Relaxed structures: P63/mmc MoTe2(0001) on F-43m BP(110)

5 cells of MoTe2(0001) on 4 of BP(110), with [1-100] along [1-10]; the film is strained by +4.2% and +2.1% in the plane and −2.0% along its normal. The learned potential PET-MAD placed the film on the substrate, for up to three pairs of terminations. DFT then relaxed up to 6 Å on each side of the interface, with the rest of the substrate held and the rest of the film rigid, and the same atoms of each slab alone.

The interface (56 B, 20 Mo, 56 P and 40 Te atoms), relaxed in r2SCAN+rVV10:
172
Lattice="-6.4021 0 0 -3.201 -9.0539 0 0 0 64" pbc="T T F"
P -6.402 -7.967 7.774
P -3.201 -7.967 7.774
P -6.402 -3.44 7.774
P -3.201 -3.44 7.774
B -8.002 -7.024 8.245
B -4.801 -7.024 8.245
B -4.801 -2.498 8.245
B -1.599 -2.498 8.245
B -6.402 -9.05 9.493
B -3.201 -9.05 9.493
P -8.002 -5.627 9.515
P -4.801 -5.627 9.515
B -6.402 -4.523 9.493
B -3.201 -4.523 9.493
P -4.801 -1.1 9.515
P -1.6 -1.1 9.515
P -6.401 -7.926 11.113
P -3.2 -7.926 11.113
B -8.002 -6.792 11.126
B -4.801 -6.792 11.126
P -6.401 -3.399 11.113
P -3.2 -3.399 11.113
B -4.801 -2.265 11.126
B -1.599 -2.265 11.126
P -8.003 -5.659 12.72
P -4.802 -5.659 12.72
B -6.402 -4.527 12.72
B -3.201 -4.527 12.72
P -4.802 -1.132 12.72
P -1.601 -1.132 12.72
B -3.201 0 12.72
B 0 0 12.72
P -6.402 -7.922 14.32
P -3.201 -7.922 14.32
B -8.003 -6.79 14.32
B -4.802 -6.79 14.32
P -6.402 -3.395 14.32
P -3.201 -3.395 14.32
B -4.802 -2.264 14.32
B -1.601 -2.264 14.32
P -8.003 -5.659 15.921
P -4.802 -5.659 15.921
B -6.402 -4.527 15.921
B -3.201 -4.527 15.921
P -4.802 -1.132 15.921
P -1.601 -1.132 15.921
B -3.201 0 15.921
B 0 0 15.921
P -6.402 -7.922 17.521
P -3.201 -7.922 17.521
B -8.003 -6.79 17.521
B -4.802 -6.79 17.521
P -6.402 -3.395 17.521
P -3.201 -3.395 17.521
B -4.802 -2.264 17.521
B -1.601 -2.264 17.521
P -8.003 -5.659 19.122
P -4.802 -5.659 19.122
B -6.402 -4.527 19.122
B -3.201 -4.527 19.122
P -4.802 -1.132 19.122
P -1.601 -1.132 19.122
B -3.201 0 19.122
B 0 0 19.122
P -6.402 -7.922 20.722
P -3.201 -7.922 20.722
B -8.003 -6.79 20.722
B -4.802 -6.79 20.722
P -6.402 -3.395 20.722
P -3.201 -3.395 20.722
B -4.802 -2.264 20.722
B -1.601 -2.264 20.722
P -8.003 -5.659 22.323
P -4.802 -5.659 22.323
B -6.402 -4.527 22.323
B -3.201 -4.527 22.323
P -4.802 -1.132 22.323
P -1.601 -1.132 22.323
B -3.201 0 22.323
B 0 0 22.323
P -6.403 -7.921 23.924
P -3.202 -7.92 23.923
B -8.003 -6.79 23.924
B -4.803 -6.789 23.924
P -6.403 -3.394 23.925
P -3.202 -3.394 23.923
B -4.803 -2.262 23.924
B -1.602 -2.262 23.925
P -8.004 -5.663 25.532
P -4.805 -5.663 25.533
B -6.404 -4.533 25.52
B -3.203 -4.535 25.516
P -4.803 -1.137 25.532
P -1.603 -1.137 25.534
B -6.404 -0.009 25.515
B -3.203 -0.007 25.519
P -6.406 -7.904 27.139
P -3.204 -7.9 27.13
B -8.007 -6.797 27.134
B -4.805 -6.799 27.133
P -6.405 -3.373 27.137
P -3.205 -3.376 27.134
B -4.804 -2.27 27.134
B -1.605 -2.271 27.137
B -6.405 -4.77 28.413
B -3.206 -4.783 28.396
B -3.206 -0.252 28.412
B -6.406 -0.247 28.399
P -8.006 -5.726 28.86
P -4.809 -5.73 28.857
P -4.81 -1.202 28.86
P -1.602 -1.198 28.86
Te -6.427 -7.819 32.007
Te -6.424 -4.178 32.02
Te -3.225 -2.393 32.03
Te -3.224 -5.999 32.062
Te -6.424 -0.545 32.051
Mo -8.538 -7.803 33.796
Mo -5.36 -6.004 33.776
Mo -2.145 -4.182 33.794
Mo -5.346 -2.376 33.78
Mo -2.159 -0.568 33.78
Te -6.419 -7.811 35.542
Te -3.231 -5.996 35.542
Te -6.419 -4.188 35.536
Te -3.228 -2.375 35.543
Te -6.429 -0.566 35.535
Te -8.541 -7.804 39.072
Te -5.34 -5.994 39.072
Te -2.139 -4.183 39.072
Te -5.339 -2.372 39.072
Te -2.139 -0.561 39.072
Mo -6.412 -7.806 40.834
Mo -3.211 -5.995 40.834
Mo -6.412 -4.184 40.834
Mo -3.211 -2.373 40.834
Mo -6.412 -0.563 40.834
Te -8.541 -7.808 42.597
Te -5.34 -5.997 42.597
Te -2.139 -4.186 42.597
Te -5.34 -2.375 42.597
Te -2.139 -0.565 42.597
Te -6.414 -7.805 46.059
Te -3.213 -5.995 46.059
Te -6.414 -4.184 46.059
Te -3.213 -2.373 46.059
Te -6.414 -0.562 46.059
Mo -8.544 -7.805 47.822
Mo -5.343 -5.995 47.822
Mo -2.142 -4.184 47.822
Mo -5.343 -2.373 47.822
Mo -2.142 -0.562 47.822
Te -6.414 -7.807 49.583
Te -3.213 -5.996 49.583
Te -6.414 -4.185 49.583
Te -3.213 -2.374 49.583
Te -6.414 -0.564 49.583
Te -8.518 -7.8 52.948
Te -5.317 -5.989 52.948
Te -2.116 -4.178 52.948
Te -5.317 -2.367 52.948
Te -2.116 -0.556 52.948
Mo -6.391 -7.8 54.705
Mo -3.19 -5.99 54.705
Mo -6.391 -4.179 54.705
Mo -3.19 -2.368 54.705
Mo -6.391 -0.557 54.705
Te -8.517 -7.804 56.463
Te -5.316 -5.993 56.463
Te -2.115 -4.183 56.463
Te -5.316 -2.372 56.463
Te -2.115 -0.561 56.463

The strained slab of P63/mmc MoTe2(0001) alone (20 Mo and 40 Te atoms), relaxed in r2SCAN+rVV10:
60
Lattice="-6.4021 0 0 -3.201 -9.0539 0 0 0 38.4" pbc="T T F"
Te -6.446 -7.812 7.035
Te -3.244 -6.002 7.035
Te -6.446 -4.191 7.035
Te -3.245 -2.38 7.035
Te -6.446 -0.569 7.035
Mo -8.572 -7.812 8.786
Mo -5.371 -6.001 8.786
Mo -2.17 -4.19 8.786
Mo -5.371 -2.38 8.786
Mo -2.17 -0.569 8.786
Te -6.445 -7.812 10.539
Te -3.244 -6.001 10.539
Te -6.445 -4.191 10.539
Te -3.245 -2.38 10.539
Te -6.446 -0.569 10.538
Te -8.559 -7.806 13.947
Te -5.357 -5.995 13.947
Te -2.156 -4.184 13.947
Te -5.357 -2.373 13.947
Te -2.156 -0.563 13.947
Mo -6.43 -7.807 15.71
Mo -3.229 -5.997 15.71
Mo -6.43 -4.186 15.71
Mo -3.229 -2.375 15.71
Mo -6.43 -0.564 15.71
Te -8.559 -7.809 17.472
Te -5.358 -5.998 17.472
Te -2.157 -4.188 17.472
Te -5.358 -2.377 17.472
Te -2.157 -0.566 17.472
Te -6.432 -7.807 20.935
Te -3.231 -5.996 20.935
Te -6.432 -4.185 20.935
Te -3.231 -2.374 20.935
Te -6.432 -0.564 20.935
Mo -8.562 -7.807 22.698
Mo -5.361 -5.996 22.698
Mo -2.16 -4.185 22.698
Mo -5.361 -2.374 22.698
Mo -2.16 -0.564 22.698
Te -6.432 -7.808 24.459
Te -3.231 -5.997 24.459
Te -6.432 -4.187 24.459
Te -3.231 -2.376 24.459
Te -6.432 -0.565 24.459
Te -8.536 -7.801 27.823
Te -5.335 -5.99 27.823
Te -2.134 -4.18 27.823
Te -5.335 -2.369 27.823
Te -2.134 -0.558 27.823
Mo -6.409 -7.802 29.581
Mo -3.208 -5.991 29.581
Mo -6.409 -4.18 29.581
Mo -3.208 -2.369 29.581
Mo -6.409 -0.559 29.581
Te -8.535 -7.806 31.338
Te -5.334 -5.995 31.338
Te -2.133 -4.184 31.338
Te -5.334 -2.373 31.338
Te -2.133 -0.562 31.338
